Relaxed structures from a DFT study of these cases:
- Sn on In's site near the interface of amorphous HfO2 on amorphous In2O3
- Sn on In's site with added H near the interface of amorphous HfO2 on amorphous In2O3

They can include metastable forms and reference structures, such as a clean host or a free molecule. Learned potentials proposed many of the starting structures, and made any amorphous part.

A periodic cell (HHf40In52O158, charge -1), relaxed in r2SCAN:
251
Lattice="11 0 0 0 11 0 0 0 26.2338" pbc="T T T"
O 9.515 7.133 0.243
Hf 7.697 8.135 0.207
O 5.83 9.464 0.237
Hf 5.552 5.499 0.332
O 10.984 4.583 0.407
O 1.052 0.846 0.538
O 3.874 6.479 0.52
In 1.806 5.7 0.573
In 9.837 0.224 0.653
O 7.732 0.846 0.739
O 2.708 3.687 0.984
O 2.789 9.681 1.068
In 5.726 0.341 1.39
In 0.746 2.924 1.422
In 4.307 8.306 1.459
O 3.78 1.284 1.576
O 6.459 7.188 1.622
O 8.652 9.302 1.649
O 9.882 1.991 1.895
In 10.717 8.31 1.882
In 7.919 2.9 2.042
O 5.569 4.607 2.1
O 1.521 7.25 2.062
In 2.093 0.162 2.398
O 6.105 2.018 2.63
In 4.19 3.051 2.717
O 1.016 4.753 2.906
O 8.266 4.792 2.935
O 0.132 10.203 3
O 5.621 10.162 3.206
O 1.336 1.958 3.266
In 7.48 9.203 3.335
In 6.49 5.948 3.447
O 4.245 7.509 3.425
In 10.149 5.327 3.612
In 2.346 6.413 3.783
O 10.108 7.456 3.76
In 10.247 1.415 3.929
O 8.229 2.082 4.096
O 3.499 4.486 4.174
O 2.628 10.555 4.356
O 7.222 7.57 4.469
In 6.384 0.97 4.58
O 4.343 1.959 4.668
In 1.581 3.559 4.673
O 10.43 3.418 4.782
O 8.072 10.499 4.827
In 4.126 9.059 4.9
In 0.754 9.577 4.965
O 2.171 8.002 5.248
O 6.399 5.008 5.39
In 8.3 3.603 5.565
O 1.302 5.54 5.582
In 8.99 7.532 5.647
O 10.728 0.467 5.697
O 9.23 5.498 5.654
In 4.793 3.677 5.831
In 3.219 0.749 6.18
O 5.433 10.796 6.172
O 6.705 2.447 6.263
O 1.854 2.482 6.432
O 10.38 8.905 6.471
O 4.644 7.853 6.61
H 3.312 9.909 6.586
In 8.98 10.538 6.673
In 10.775 4.948 6.992
In 2.623 6.73 6.995
In 6.034 6.311 7.132
O 4.175 5.165 7.246
O 7.59 7.885 7.163
O 4.203 2.289 7.482
O 9.651 3.135 7.456
In 0.309 1.604 7.56
In 5.705 9.325 7.841
O 1.718 10.954 7.812
In 6.015 1.318 7.856
O 7.418 10.716 8.137
O 1.562 5.019 8.155
O 10.065 6.458 8.269
O 10.05 0.149 8.406
In 2.975 3.602 8.532
O 7.286 5.147 8.594
O 1.685 7.712 8.573
In 0.4 9.342 8.594
O 4.681 10.931 9.042
In 8.269 7.189 9.069
O 5.952 7.657 9.101
O 1.497 2.226 9.409
In 8.705 3.506 9.36
O 6.633 2.364 9.594
In 2.633 0.38 9.687
In 0.673 6.106 9.686
O 9.59 8.858 9.693
In 8.618 10.808 10.001
O 10.411 4.436 10.065
O 4.04 4.185 10.187
In 6.03 4.466 10.163
O 1.316 10.003 10.534
O 9.344 1.823 10.656
In 5.582 0.814 10.861
O 6.671 9.994 10.901
In 0.356 2.921 11.102
O 7.929 7.309 11.172
In 5.677 8.009 11.156
O 7.812 4.254 11.31
O 3.573 7.434 11.257
O 3.613 1.143 11.389
O 0.471 7.149 11.455
O 1.684 4.72 11.58
O 5.736 5.901 11.715
In 9.698 8.271 11.802
In 2.001 8.594 11.882
In 3.662 5.419 11.954
O 9.042 10.289 12.062
In 8.282 2.585 12.438
O 6.727 1.197 12.509
O 0.962 1.606 12.746
In 7.664 5.872 12.726
O 10.227 3.685 12.903
In 0.216 5.515 12.938
In 3.034 2.269 13.066
O 4.471 3.711 13.124
O 5.834 8.649 13.207
In 7.19 10.249 13.206
In 10.53 0.018 13.274
O 0.195 9.047 13.309
O 9.498 6.794 13.401
O 3.121 9.078 13.569
O 9.274 1.558 14.019
O 7.212 3.498 14.182
O 1.615 3.913 14.248
O 3.979 6.09 14.166
O 3.647 1.026 14.618
Hf 0.122 2.655 14.615
O 6.721 6.031 14.575
O 0.782 6.436 14.738
Hf 4.527 8.092 14.719
O 8.714 9.26 14.689
Hf 5.407 4.331 14.806
In 2.246 10.438 14.84
O 6.893 0.355 15.144
O 0.499 0.545 15.133
Hf 10.441 8.038 15.118
Hf 2.431 5.51 15.521
Hf 7.939 2.21 15.613
O 9.687 3.641 15.662
O 1.204 8.829 15.726
O 3.603 3.868 15.94
O 6.158 8.424 15.871
O 3.862 9.761 16.093
Hf 4.929 0.628 16.194
O 5.903 2.609 16.261
O 9.243 6.54 16.27
O 3.343 7.181 16.342
Hf 7.158 6.843 16.439
Hf 8.083 10.077 16.474
O 9.136 0.837 16.592
O 0.893 2.442 16.615
O 5.708 5.369 16.708
O 10.059 9.4 16.897
Hf 9.399 4.747 17.291
Hf 0.085 0.755 17.397
O 1.733 5.06 17.368
Hf 2.278 8.524 17.386
O 8.04 3.238 17.475
O 6.254 10.725 17.478
O 3.669 1.179 17.631
Hf 2.573 3.128 17.646
O 7.853 8.375 17.756
O 1.533 10.422 17.87
Hf 6.244 3.993 17.999
O 0.662 7.491 18.134
O 7.654 5.623 18.244
O 4.403 3.449 18.557
O 10.61 4.452 18.793
Hf 9.915 8.619 18.796
O 8.485 10.382 18.819
O 10.085 1.553 19.038
O 1.502 1.671 18.96
Hf 6.577 9.672 19.115
O 3.175 9.043 19.204
Hf 2.929 0.154 19.369
Hf 1.21 5.826 19.367
O 5.845 7.834 19.367
O 2.134 3.894 19.634
O 3.151 6.272 19.564
O 9.069 7.182 19.895
O 4.971 10.718 19.906
Hf 0.245 2.922 20.131
O 6.143 4.459 20.082
Hf 7.152 6.394 20.21
O 10.51 9.887 20.235
Hf 8.948 0.59 20.426
Hf 4.098 3.661 20.526
Hf 4.035 7.667 20.508
O 7.213 1.786 20.588
O 0.522 7.402 20.655
O 3.672 1.698 20.782
O 7.192 10.227 21.052
O 0.293 4.898 21.184
O 1.936 10.742 21.206
O 9.591 2.475 21.342
O 8.438 5.119 21.283
Hf 5.634 0.762 21.535
O 5.487 6.641 21.505
Hf 0.855 9.087 21.719
Hf 7.459 3.473 21.829
Hf 9.909 6.516 21.832
O 1.097 2.458 21.991
O 3.202 4.714 21.978
O 7.805 7.58 21.981
O 2.792 8.049 22.04
O 5.381 2.837 22.145
O 9.338 0.104 22.37
O 10.016 8.51 22.627
O 4.265 10.914 22.721
Hf 2.484 1.054 22.815
Hf 8.05 9.543 22.875
Hf 1.323 4.43 23.022
O 6.471 4.766 23.191
O 0.645 6.438 23.211
Hf 10.238 1.769 23.29
Hf 6.505 6.786 23.378
O 6.792 0.299 23.506
O 8.214 2.741 23.503
Hf 4.449 4.39 23.615
O 6.163 8.814 23.627
O 0.826 0.578 23.814
O 2.999 2.815 23.808
O 1.156 9.02 23.803
O 9.199 6.267 23.877
O 10.754 3.643 24.006
O 4.577 6.424 23.97
Hf 2.631 7.298 24.003
O 2.508 5.218 24.501
Hf 5.037 10.291 24.536
Hf 10.473 7.86 24.676
O 8.576 8.992 24.787
O 3.151 0.429 24.856
O 3.524 8.912 24.875
O 9.376 1.093 25.022
Hf 7.45 1.746 25.109
In 9.398 4.757 25.334
O 6.9 6.528 25.416
O 4.98 3.885 25.509
Hf 1.782 10.087 25.531
O 5.496 1.122 25.574
O 1.279 7.359 25.593
In 3.545 2.244 25.875
O 7.854 3.569 26.168
O 10.876 9.485 26.223

A periodic cell (HHf40In52O158, charge -1), relaxed in r2SCAN:
251
Lattice="11 0 0 0 11 0 0 0 26.2338" pbc="T T T"
O 10.888 9.498 0.014
O 9.521 7.145 0.229
Hf 7.718 8.163 0.187
O 5.856 9.49 0.225
Hf 5.554 5.509 0.313
O 0.007 4.593 0.407
O 3.884 6.497 0.535
In 9.851 0.254 0.595
O 1.082 0.834 0.567
In 1.806 5.734 0.586
O 7.743 0.883 0.725
O 2.729 3.702 0.985
O 2.815 9.674 1.114
In 5.741 0.363 1.372
In 0.78 2.935 1.433
In 4.369 8.323 1.458
O 3.786 1.284 1.579
O 6.501 7.233 1.652
O 8.675 9.339 1.65
O 9.92 1.995 1.86
In 10.71 8.348 1.922
In 7.942 2.871 2.036
O 5.572 4.628 2.087
O 1.481 7.258 2.103
In 2.137 0.151 2.45
O 6.105 2.032 2.623
In 4.185 3.077 2.693
O 1.032 4.76 2.906
O 8.271 4.74 2.989
O 0.21 10.191 3.099
O 5.624 10.132 3.157
O 1.391 1.957 3.291
In 7.476 9.132 3.303
In 6.517 5.917 3.445
O 4.244 7.487 3.41
In 10.164 5.321 3.634
O 9.945 7.429 3.706
In 2.351 6.437 3.806
In 10.292 1.389 3.876
O 8.255 1.974 4.063
O 3.497 4.498 4.179
O 7.112 7.564 4.517
O 2.713 10.555 4.473
In 6.352 0.924 4.555
O 4.366 1.987 4.625
O 10.419 3.391 4.691
In 1.56 3.604 4.698
In 4.25 9.025 4.869
O 7.911 10.4 4.888
In 0.848 9.638 5.105
O 2.245 8.041 5.298
O 6.468 4.969 5.399
In 8.348 3.533 5.534
O 1.252 5.58 5.588
In 8.93 7.494 5.63
O 10.699 0.467 5.677
O 9.272 5.468 5.732
In 4.838 3.694 5.79
In 3.251 0.859 6.12
O 5.125 10.65 6.106
O 6.725 2.334 6.212
O 10.347 8.868 6.434
O 1.844 2.549 6.474
In 8.97 10.544 6.634
O 4.638 7.894 6.652
In 2.662 6.707 6.999
In 10.764 4.972 7.149
In 6.037 6.301 7.146
O 4.204 5.171 7.181
O 7.599 7.857 7.198
O 4.257 2.327 7.43
O 9.672 3.068 7.379
In 0.343 1.513 7.528
O 1.887 10.847 7.467
In 6.023 1.357 7.909
In 5.75 9.278 7.913
O 7.386 10.735 8.048
O 1.628 5.023 8.153
O 10.1 0.037 8.365
O 10.199 6.615 8.379
In 2.969 3.536 8.509
In 0.171 8.996 8.538
O 7.334 5.131 8.573
O 1.793 7.703 8.59
O 4.646 10.916 8.92
In 8.248 7.1 9.117
O 5.935 7.534 9.105
In 8.708 3.403 9.3
O 1.59 2.047 9.397
In 2.535 0.085 9.515
O 6.765 2.409 9.525
O 9.413 8.829 9.704
O 10.51 4.307 9.774
In 0.847 6.056 9.792
In 8.58 10.782 9.986
O 4.044 4.289 10.087
In 6.059 4.421 10.155
O 1.063 9.859 10.328
O 9.377 1.742 10.643
O 6.649 9.849 10.689
In 5.364 0.457 10.911
H 4.334 2.081 11.06
In 0.363 2.917 11.057
O 7.925 7.223 11.227
In 5.696 7.885 11.183
O 7.878 4.215 11.264
O 3.583 7.385 11.272
O 1.639 4.756 11.482
O 0.517 7.203 11.482
O 3.348 10.877 11.516
O 5.741 5.777 11.779
In 9.709 8.253 11.81
In 2.119 8.755 11.783
In 3.642 5.352 11.958
O 9.001 10.257 12.063
O 6.684 1.032 12.404
In 8.2 2.49 12.356
O 1.077 1.651 12.679
In 3.291 1.823 12.679
O 10.239 3.695 12.798
In 7.718 5.759 12.762
In 0.248 5.55 12.99
In 10.549 0.077 13.177
O 4.27 3.62 13.16
O 5.794 8.669 13.183
O 0.181 9.12 13.319
In 7.215 10.189 13.285
O 9.517 6.791 13.417
O 3.037 8.917 13.653
O 9.268 1.578 13.948
O 7.14 3.462 14.068
O 3.998 6.049 14.192
O 1.44 4.142 14.296
O 3.718 0.938 14.503
Hf 0.139 2.704 14.549
O 6.744 5.998 14.579
Hf 4.509 8.057 14.726
O 8.662 9.247 14.721
Hf 5.317 4.306 14.763
O 0.803 6.584 14.759
In 2.236 10.427 14.793
O 6.888 0.385 15.136
O 0.52 0.597 15.063
Hf 10.451 8.1 15.116
Hf 2.393 5.558 15.541
Hf 7.927 2.249 15.557
O 9.655 3.663 15.59
O 1.173 8.919 15.78
O 3.545 3.881 15.938
O 6.142 8.433 15.869
O 3.832 9.786 16.116
Hf 4.907 0.628 16.172
O 5.878 2.639 16.214
O 9.252 6.567 16.277
Hf 7.156 6.854 16.415
O 3.329 7.219 16.354
Hf 8.068 10.119 16.489
O 9.123 0.885 16.552
O 0.864 2.48 16.584
O 5.674 5.389 16.681
O 10.048 9.481 16.911
Hf 9.401 4.761 17.249
Hf 0.068 0.782 17.359
O 8.018 3.272 17.418
O 1.698 5.098 17.38
Hf 2.282 8.581 17.394
O 6.231 10.746 17.464
O 3.635 1.209 17.589
Hf 2.545 3.157 17.63
O 7.849 8.403 17.76
O 1.505 10.458 17.914
Hf 6.218 4.02 17.96
O 0.653 7.541 18.149
O 7.643 5.641 18.218
O 4.383 3.467 18.543
O 10.583 4.478 18.786
Hf 9.905 8.651 18.786
O 8.453 10.43 18.807
O 1.492 1.718 18.945
O 10.081 1.571 19.018
Hf 6.556 9.706 19.112
O 3.177 9.081 19.222
Hf 2.913 0.199 19.361
Hf 1.19 5.863 19.364
O 5.834 7.866 19.372
O 2.117 3.933 19.635
O 3.138 6.296 19.571
O 9.078 7.193 19.883
O 4.963 10.78 19.883
Hf 0.232 2.956 20.114
O 6.132 4.49 20.056
Hf 7.153 6.418 20.178
O 10.476 9.906 20.245
Hf 8.939 0.62 20.412
Hf 4.08 3.703 20.508
Hf 4.028 7.687 20.511
O 7.202 1.816 20.582
O 0.526 7.433 20.677
O 3.654 1.738 20.781
O 7.171 10.257 21.051
O 0.275 4.935 21.186
O 1.919 10.779 21.201
O 9.579 2.509 21.32
O 8.416 5.158 21.286
Hf 5.617 0.802 21.52
O 5.493 6.657 21.502
Hf 0.847 9.122 21.724
Hf 7.443 3.506 21.813
Hf 9.897 6.553 21.828
O 1.083 2.495 21.989
O 3.19 4.745 21.98
O 7.808 7.623 21.966
O 5.369 2.877 22.132
O 2.796 8.078 22.051
O 9.325 0.142 22.36
O 10.018 8.545 22.637
O 4.259 10.942 22.716
Hf 2.467 1.08 22.814
Hf 8.048 9.576 22.867
Hf 1.31 4.466 23.019
O 6.467 4.784 23.204
O 0.629 6.469 23.235
Hf 10.232 1.81 23.264
Hf 6.52 6.802 23.36
O 6.787 0.326 23.509
O 8.203 2.768 23.483
Hf 4.442 4.413 23.606
O 6.174 8.833 23.631
O 0.809 0.618 23.805
O 2.998 2.833 23.812
O 1.167 9.053 23.814
O 9.175 6.304 23.874
O 10.739 3.681 24.001
O 4.585 6.445 23.973
Hf 2.644 7.323 24.006
O 2.506 5.245 24.501
Hf 5.045 10.316 24.52
Hf 10.484 7.886 24.674
O 8.598 9.04 24.79
O 3.142 0.433 24.859
O 3.545 8.924 24.897
O 9.369 1.136 25
Hf 7.444 1.788 25.09
In 9.409 4.799 25.345
O 6.891 6.568 25.421
O 4.979 3.902 25.504
O 5.493 1.149 25.567
O 1.301 7.405 25.608
Hf 1.808 10.077 25.569
In 3.544 2.25 25.869
O 7.859 3.604 26.17

A periodic cell (HHf40In52O158, net moment 1 μB), relaxed in r2SCAN:
251
Lattice="11 0 0 0 11 0 0 0 26.2338" pbc="T T T"
O 9.524 7.139 0.248
Hf 7.715 8.129 0.199
O 5.839 9.464 0.232
Hf 5.559 5.489 0.305
O 10.984 4.569 0.392
O 3.873 6.46 0.504
In 9.836 0.225 0.631
O 1.06 0.831 0.552
In 1.798 5.692 0.574
O 7.731 0.859 0.733
O 2.713 3.675 0.977
O 2.787 9.674 1.095
In 5.726 0.339 1.373
In 0.756 2.904 1.395
In 4.315 8.294 1.406
O 3.777 1.269 1.575
O 6.477 7.187 1.613
O 8.661 9.328 1.646
O 9.895 1.99 1.879
In 10.72 8.322 1.878
In 7.919 2.876 2.024
O 5.569 4.607 2.079
O 1.509 7.249 2.065
In 2.116 0.148 2.434
O 6.097 2.016 2.62
In 4.187 3.065 2.678
O 1.003 4.754 2.876
O 8.24 4.747 2.977
O 0.179 10.195 3.032
O 5.607 10.158 3.2
O 1.359 1.951 3.278
In 7.479 9.19 3.316
In 6.472 5.946 3.43
O 4.259 7.478 3.38
In 10.133 5.341 3.574
O 10.041 7.466 3.732
In 2.358 6.438 3.772
In 10.272 1.435 3.906
O 8.238 2.023 4.08
O 3.505 4.498 4.162
O 7.145 7.581 4.478
O 2.658 10.55 4.478
In 6.333 0.949 4.553
O 4.342 1.976 4.633
In 1.576 3.603 4.632
O 10.433 3.429 4.778
In 4.223 9.031 4.829
O 7.887 10.448 4.916
In 0.759 9.568 4.997
O 2.225 8.047 5.256
O 6.401 5.005 5.399
In 8.28 3.585 5.512
O 1.296 5.584 5.548
O 9.202 5.499 5.623
In 8.938 7.53 5.629
O 10.697 0.469 5.683
In 4.807 3.69 5.796
In 3.194 0.839 6.111
O 6.684 2.374 6.226
O 5.075 10.642 6.159
O 1.835 2.584 6.45
O 10.352 8.891 6.463
O 4.585 7.867 6.626
In 8.968 10.537 6.657
In 10.75 4.949 6.933
In 2.616 6.75 6.975
In 6.006 6.319 7.129
O 7.553 7.895 7.166
O 4.157 5.144 7.265
O 4.211 2.28 7.447
O 9.642 3.131 7.443
In 0.29 1.59 7.502
O 1.868 10.916 7.611
In 6.013 1.359 7.901
In 5.692 9.316 7.857
O 1.524 5.061 8.125
O 7.389 10.745 8.095
In 2.862 3.574 8.337
O 10.012 6.409 8.267
O 10.101 0.108 8.393
O 7.261 5.131 8.592
O 1.666 7.72 8.554
In 0.396 9.334 8.562
In 8.24 7.189 9.067
O 5.925 7.635 9.098
O 4.693 10.935 9.06
O 1.462 2.186 9.331
In 8.749 3.545 9.356
In 2.665 0.399 9.595
O 6.597 2.375 9.643
In 0.63 6.126 9.653
O 9.585 8.842 9.688
In 8.624 10.801 9.993
O 3.999 3.937 10.149
O 10.455 4.427 10.116
In 6.048 4.441 10.163
O 1.381 10.023 10.454
O 9.336 1.822 10.627
H 3.886 3.055 10.614
In 5.58 0.802 10.896
O 6.666 9.989 10.878
In 0.373 2.862 11.101
In 5.663 8.008 11.146
O 3.628 1.492 11.231
O 7.896 7.304 11.175
O 3.558 7.428 11.234
O 7.826 4.256 11.321
O 0.481 7.131 11.442
O 1.747 4.664 11.614
O 5.687 5.861 11.646
In 9.69 8.251 11.797
In 1.99 8.608 11.856
O 9.043 10.275 12.048
In 3.642 5.474 12.055
In 8.291 2.571 12.435
O 6.737 1.173 12.527
O 0.963 1.554 12.744
In 7.653 5.866 12.723
O 10.247 3.651 12.9
In 0.217 5.487 12.908
In 2.991 2.325 13.134
O 4.493 3.723 13.106
O 5.835 8.626 13.189
In 7.201 10.223 13.214
O 0.211 9.025 13.28
In 10.501 10.977 13.317
O 9.501 6.774 13.382
O 3.139 9.1 13.53
O 9.271 1.542 14.021
O 7.222 3.472 14.183
O 3.965 6.106 14.16
O 1.637 3.863 14.251
O 3.665 1.006 14.587
Hf 0.114 2.631 14.621
O 6.703 6.01 14.555
O 0.782 6.392 14.723
Hf 4.524 8.107 14.723
O 8.748 9.269 14.663
Hf 5.427 4.298 14.816
In 2.248 10.429 14.827
O 6.902 0.333 15.145
O 0.501 0.528 15.144
Hf 10.451 8.008 15.113
Hf 2.435 5.498 15.532
Hf 7.945 2.185 15.62
O 9.687 3.62 15.662
O 1.218 8.801 15.702
O 6.185 8.418 15.836
O 3.612 3.854 15.927
O 3.872 9.748 16.07
Hf 4.938 0.614 16.189
O 9.236 6.517 16.248
O 5.908 2.591 16.255
O 3.355 7.171 16.341
Hf 7.162 6.826 16.434
Hf 8.09 10.052 16.471
O 9.147 0.811 16.589
O 0.897 2.433 16.614
O 5.72 5.348 16.701
O 10.057 9.345 16.88
Hf 9.399 4.73 17.292
Hf 0.097 0.748 17.403
O 1.744 5.046 17.367
Hf 2.273 8.506 17.387
O 8.046 3.216 17.48
O 6.257 10.707 17.471
O 3.669 1.162 17.617
Hf 2.58 3.109 17.648
O 7.844 8.352 17.749
O 1.536 10.403 17.857
Hf 6.253 3.978 18.006
O 0.666 7.47 18.124
O 7.66 5.608 18.239
O 4.41 3.433 18.55
O 10.617 4.441 18.785
Hf 9.923 8.603 18.797
O 8.495 10.358 18.805
O 10.088 1.544 19.032
O 1.507 1.654 18.954
Hf 6.58 9.657 19.112
O 3.176 9.028 19.196
Hf 2.935 0.137 19.368
Hf 1.216 5.812 19.37
O 5.845 7.821 19.361
O 2.139 3.877 19.628
O 3.156 6.259 19.561
O 9.074 7.17 19.889
O 4.974 10.701 19.9
Hf 0.248 2.91 20.129
O 6.147 4.45 20.078
Hf 7.156 6.385 20.209
O 10.52 9.877 20.227
Hf 8.949 0.578 20.417
Hf 4.103 3.647 20.521
Hf 4.038 7.653 20.507
O 7.215 1.775 20.577
O 0.526 7.393 20.646
O 3.678 1.683 20.772
O 7.199 10.217 21.041
O 0.299 4.888 21.178
O 1.941 10.729 21.2
O 9.591 2.464 21.333
O 8.443 5.11 21.278
Hf 5.638 0.751 21.529
O 5.492 6.631 21.502
Hf 0.862 9.074 21.719
Hf 7.463 3.463 21.819
Hf 9.913 6.506 21.829
O 1.1 2.444 21.983
O 3.208 4.702 21.97
O 7.812 7.572 21.973
O 2.799 8.037 22.042
O 5.385 2.826 22.138
O 9.341 0.094 22.359
O 10.024 8.501 22.622
O 4.265 10.901 22.714
Hf 2.484 1.04 22.811
Hf 8.056 9.534 22.869
Hf 1.329 4.421 23.016
O 6.475 4.757 23.184
O 0.65 6.43 23.207
Hf 10.241 1.759 23.279
Hf 6.514 6.776 23.372
O 6.794 0.294 23.494
O 8.22 2.741 23.497
Hf 4.454 4.379 23.606
O 6.169 8.806 23.619
O 0.826 0.57 23.814
O 3.002 2.803 23.8
O 1.167 9.012 23.805
O 9.203 6.261 23.875
O 10.761 3.63 23.994
O 4.587 6.412 23.973
Hf 2.64 7.288 24.007
O 2.514 5.208 24.493
Hf 5.041 10.281 24.524
Hf 10.48 7.851 24.671
O 8.586 8.989 24.78
O 3.151 0.413 24.851
O 3.534 8.896 24.901
O 9.371 1.087 25.009
Hf 7.446 1.746 25.094
In 9.401 4.734 25.311
O 6.911 6.529 25.408
O 4.985 3.869 25.499
Hf 1.787 10.077 25.54
O 5.495 1.114 25.561
O 1.283 7.352 25.594
In 3.547 2.23 25.863
O 7.849 3.569 26.158
O 10.88 9.483 26.221

A periodic cell (HHf40In52O158, charge -1), relaxed in r2SCAN:
251
Lattice="11 0 0 0 11 0 0 0 26.2338" pbc="T T T"
O 9.528 7.142 0.22
Hf 7.719 8.152 0.187
O 5.853 9.482 0.214
Hf 5.577 5.509 0.305
O 0.008 4.591 0.389
O 1.074 0.844 0.549
O 3.894 6.487 0.485
In 9.853 0.253 0.617
In 1.817 5.718 0.564
O 7.746 0.874 0.714
O 2.725 3.701 0.975
O 2.8 9.682 1.086
In 5.741 0.363 1.368
In 0.769 2.939 1.43
In 4.338 8.313 1.412
O 3.787 1.287 1.567
O 6.5 7.194 1.595
O 8.684 9.344 1.619
O 9.911 2.006 1.875
In 10.733 8.335 1.872
In 7.942 2.904 2.035
O 5.568 4.637 2.081
O 1.518 7.254 2.069
In 2.131 0.161 2.429
O 6.114 2.046 2.593
In 4.192 3.09 2.676
O 1.01 4.756 2.898
O 8.241 4.758 3.041
O 0.195 10.203 3.037
O 5.638 10.167 3.177
O 1.377 1.959 3.288
In 7.525 9.225 3.306
In 6.454 5.982 3.439
O 4.289 7.464 3.372
In 10.154 5.359 3.622
O 10.011 7.484 3.708
In 2.369 6.43 3.778
In 10.285 1.42 3.911
O 8.251 2.017 4.066
O 3.486 4.509 4.18
O 2.705 10.533 4.449
In 6.37 0.967 4.545
O 7.113 7.634 4.477
O 4.386 2.016 4.596
In 1.557 3.603 4.687
O 10.416 3.422 4.758
In 4.282 9.025 4.822
O 7.944 10.458 4.915
In 0.797 9.565 5
O 2.259 8.033 5.262
O 6.416 5.047 5.397
In 8.284 3.623 5.478
O 1.252 5.582 5.572
In 8.911 7.566 5.607
O 10.748 0.468 5.703
O 9.227 5.539 5.678
In 4.82 3.726 5.798
In 3.255 0.882 6.025
O 5.134 10.69 6.133
O 6.691 2.413 6.205
O 1.815 2.436 6.423
O 10.376 8.869 6.463
O 4.606 7.931 6.654
In 9.019 10.544 6.667
In 2.635 6.691 6.971
In 10.724 5.039 7.057
In 6.013 6.345 7.147
O 4.187 5.178 7.246
O 7.576 7.909 7.192
O 4.212 2.32 7.418
O 9.579 3.174 7.41
In 0.185 1.716 7.509
H 2.661 9.722 7.539
O 2.147 10.549 7.526
In 6.012 1.374 7.865
In 5.763 9.335 7.876
O 1.571 4.979 8.127
O 7.437 10.79 8.097
O 10.221 0.069 8.392
O 10.138 6.569 8.389
In 2.98 3.564 8.529
O 7.291 5.165 8.6
O 1.76 7.687 8.573
In 0.252 9.096 8.599
O 4.689 10.953 9.02
In 8.238 7.167 9.109
O 5.944 7.642 9.127
O 1.497 2.072 9.298
In 8.666 3.506 9.344
O 6.606 2.398 9.607
In 2.648 0.3 9.67
O 9.478 8.877 9.727
In 0.784 6.021 9.752
O 10.475 4.325 9.92
In 8.62 10.832 9.997
O 4.021 4.163 10.194
In 6.014 4.495 10.166
O 1.306 9.928 10.418
O 9.323 1.811 10.626
In 5.568 0.835 10.864
O 6.648 10.009 10.889
In 0.342 2.85 11.065
O 7.892 7.309 11.217
In 5.653 8.009 11.177
O 7.828 4.277 11.299
O 3.545 7.419 11.264
O 3.585 1.11 11.385
O 0.431 7.153 11.449
O 1.653 4.734 11.523
O 5.715 5.892 11.736
In 9.659 8.272 11.832
In 1.974 8.593 11.877
In 3.646 5.408 11.964
O 9.021 10.301 12.072
In 8.27 2.6 12.426
O 6.713 1.22 12.513
O 0.949 1.587 12.735
In 7.65 5.861 12.752
O 10.228 3.678 12.856
In 0.203 5.513 12.944
In 3.029 2.251 13.053
O 4.45 3.707 13.13
O 5.819 8.665 13.214
In 7.166 10.267 13.196
In 10.485 0.005 13.321
O 0.19 9.05 13.3
O 9.489 6.789 13.424
O 3.11 9.078 13.56
O 9.262 1.585 14.016
O 7.208 3.533 14.172
O 1.598 3.94 14.217
O 3.971 6.094 14.168
O 3.64 1.029 14.616
Hf 0.117 2.668 14.598
O 6.696 6.056 14.588
O 0.776 6.447 14.738
Hf 4.519 8.101 14.722
O 8.726 9.287 14.683
Hf 5.39 4.345 14.807
In 2.239 10.444 14.825
O 6.89 0.372 15.139
O 0.495 0.56 15.135
Hf 10.436 8.043 15.125
Hf 2.422 5.524 15.52
Hf 7.931 2.23 15.601
O 9.689 3.667 15.64
O 1.199 8.842 15.719
O 3.587 3.876 15.931
O 6.15 8.443 15.875
O 3.853 9.77 16.088
Hf 4.925 0.638 16.19
O 5.895 2.625 16.248
O 9.234 6.56 16.271
O 3.335 7.191 16.34
Hf 7.146 6.86 16.447
Hf 8.083 10.098 16.47
O 9.132 0.86 16.58
O 0.891 2.462 16.598
O 5.694 5.381 16.715
O 10.06 9.423 16.892
Hf 9.4 4.764 17.279
Hf 0.085 0.772 17.388
O 1.726 5.073 17.363
Hf 2.276 8.543 17.381
O 8.04 3.256 17.457
O 6.253 10.743 17.473
O 3.667 1.192 17.625
Hf 2.568 3.141 17.641
O 7.855 8.395 17.751
O 1.53 10.438 17.865
Hf 6.243 4.005 17.996
O 0.658 7.507 18.122
O 7.654 5.635 18.238
O 4.401 3.462 18.546
O 10.606 4.47 18.784
Hf 9.919 8.639 18.79
O 8.485 10.403 18.806
O 1.5 1.69 18.948
O 10.084 1.575 19.025
Hf 6.578 9.689 19.108
O 3.172 9.061 19.196
O 5.845 7.849 19.347
Hf 2.929 0.171 19.363
Hf 1.21 5.844 19.359
O 2.134 3.911 19.626
O 3.15 6.292 19.55
O 9.075 7.198 19.882
O 4.971 10.729 19.901
Hf 0.244 2.942 20.122
O 6.142 4.475 20.073
Hf 7.157 6.412 20.198
O 10.512 9.908 20.226
Hf 8.948 0.611 20.413
Hf 4.099 3.675 20.516
Hf 4.038 7.683 20.494
O 7.212 1.805 20.572
O 0.528 7.423 20.643
O 3.673 1.713 20.77
O 7.196 10.247 21.039
O 0.295 4.92 21.174
O 1.935 10.763 21.197
O 9.588 2.498 21.326
O 8.44 5.139 21.27
Hf 5.636 0.779 21.527
O 5.494 6.662 21.488
Hf 0.863 9.104 21.712
Hf 7.46 3.493 21.813
Hf 9.913 6.536 21.821
O 1.099 2.478 21.979
O 3.206 4.732 21.965
O 7.813 7.603 21.964
O 2.802 8.068 22.031
O 5.382 2.854 22.135
O 9.34 0.128 22.355
O 10.027 8.532 22.614
O 4.265 10.93 22.71
Hf 2.482 1.07 22.809
Hf 8.058 9.565 22.862
Hf 1.328 4.452 23.011
O 6.472 4.787 23.173
O 0.657 6.463 23.202
Hf 10.24 1.796 23.273
Hf 6.512 6.806 23.358
O 6.795 0.322 23.489
O 8.215 2.767 23.488
Hf 4.453 4.406 23.602
O 6.171 8.835 23.607
O 0.823 0.606 23.806
O 3.002 2.831 23.798
O 1.173 9.045 23.795
O 9.21 6.289 23.858
O 4.584 6.442 23.949
O 10.756 3.67 23.987
Hf 2.645 7.318 23.995
O 2.517 5.236 24.488
Hf 5.047 10.31 24.519
Hf 10.488 7.881 24.66
O 3.153 0.438 24.845
O 8.593 9.015 24.769
O 3.542 8.924 24.883
O 9.377 1.125 25.001
Hf 7.45 1.783 25.097
In 9.415 4.788 25.329
O 6.914 6.554 25.388
O 4.994 3.894 25.49
Hf 1.798 10.096 25.543
O 5.5 1.141 25.554
O 1.295 7.385 25.588
In 3.55 2.253 25.863
O 7.86 3.607 26.164
O 10.886 9.5 26.209
